Relaxed point defects in Co7NiSi16 (Fm-3m)

Each is one defect in a periodic cell, named by the atoms that it adds and removes. Nearby atoms may have rearranged, and its site needn't be the most stable one. Unless it was free, the lattice is the bulk crystal's, which may come from another functional.

One interstitial S atom (Co28Ni4SSi64), relaxed in r2SCAN with the lattice free:
97
Lattice="0 0 -10.6631 10.7449 0 0 0 -10.6631 0" pbc="T T T"
Si 4.033 -9.302 -9.307
Si 6.643 -9.306 -9.311
Si 6.717 -6.669 -9.336
Si 1.386 -6.641 -9.32
Si 4.054 -6.647 -9.341
Si 9.394 -6.65 -9.33
Si 1.386 -4.025 -9.32
Si 4.054 -4.02 -9.341
Si 6.717 -3.998 -9.336
Si 9.394 -4.017 -9.33
Si 4.033 -1.364 -9.307
Si 6.643 -1.361 -9.311
Si 1.492 -9.211 -9.216
Si 1.492 -1.455 -9.216
Si 9.278 -9.104 -9.109
Si 9.278 -1.562 -9.109
Co 8.044 -0.002 -8.077
Co 0.037 -8.004 -8.009
Co 5.369 -7.983 -7.988
Co 2.706 -5.333 -7.996
Co 8.076 -5.333 -8.019
Co 0.037 -2.663 -8.009
Co 5.369 -2.684 -7.988
Co 2.699 -0.002 -7.991
Si 4.054 -9.336 -6.652
Si 6.717 -9.331 -6.674
Si 9.394 -9.325 -6.655
Si 1.36 -6.654 -6.659
Si 4.03 -6.67 -6.675
Si 6.755 -6.681 -6.686
Si 9.422 -6.656 -6.661
Si 1.36 -4.013 -6.659
Si 4.03 -3.997 -6.675
Si 6.755 -3.986 -6.686
Si 9.422 -4.01 -6.661
Si 4.054 -1.331 -6.652
Si 6.717 -1.336 -6.674
Si 9.394 -1.342 -6.655
Si 1.386 -9.315 -6.646
Si 1.386 -1.351 -6.646
Co 2.706 -7.991 -5.338
Co 8.076 -8.014 -5.338
Co 0.009 -5.333 -5.338
Ni 5.405 -5.333 -5.338
Co 2.706 -2.675 -5.338
Co 8.076 -2.653 -5.338
Ni 0.006 -0.002 -5.338
Co 5.414 -0.002 -5.338
Si 1.386 -9.315 -4.03
Si 4.054 -9.336 -4.025
Si 6.717 -9.331 -4.003
Si 9.394 -9.325 -4.022
Si 1.36 -6.654 -4.018
Si 4.03 -6.67 -4.002
Si 6.755 -6.681 -3.991
Si 9.422 -6.656 -4.015
Si 1.36 -4.013 -4.018
Si 4.03 -3.997 -4.002
Si 6.755 -3.986 -3.991
Si 9.422 -4.01 -4.015
Si 1.386 -1.351 -4.03
Si 4.054 -1.331 -4.025
Si 6.717 -1.336 -4.003
Si 9.394 -1.342 -4.022
Co 0.037 -8.004 -2.668
Co 5.369 -7.983 -2.689
Co 2.706 -5.333 -2.68
Co 8.076 -5.333 -2.658
Co 0.037 -2.663 -2.668
Co 5.369 -2.684 -2.689
Co 2.699 -0.002 -2.685
Co 8.044 -0.002 -2.6
Si 9.278 -9.104 -1.567
Si 9.278 -1.562 -1.567
Si 1.492 -9.211 -1.46
Si 1.492 -1.455 -1.46
Si 4.033 -9.302 -1.369
Si 6.643 -9.306 -1.366
Si 1.386 -6.641 -1.356
Si 1.386 -4.025 -1.356
Si 4.033 -1.364 -1.369
Si 6.643 -1.361 -1.366
Si 6.717 -6.669 -1.341
Si 4.054 -6.647 -1.336
Si 9.394 -6.65 -1.347
Si 4.054 -4.02 -1.336
Si 6.717 -3.998 -1.341
Si 9.394 -4.017 -1.347
Co 8.044 -8.072 -0.007
Co 2.699 -7.986 -0.007
Ni 0.006 -5.333 -0.007
Co 5.414 -5.333 -0.007
Co 2.699 -2.68 -0.007
Co 8.044 -2.595 -0.007
S 0.293 -0.002 -0.007
Ni 5.314 -0.002 -0.007
Co 8.949 -0.002 -0.007
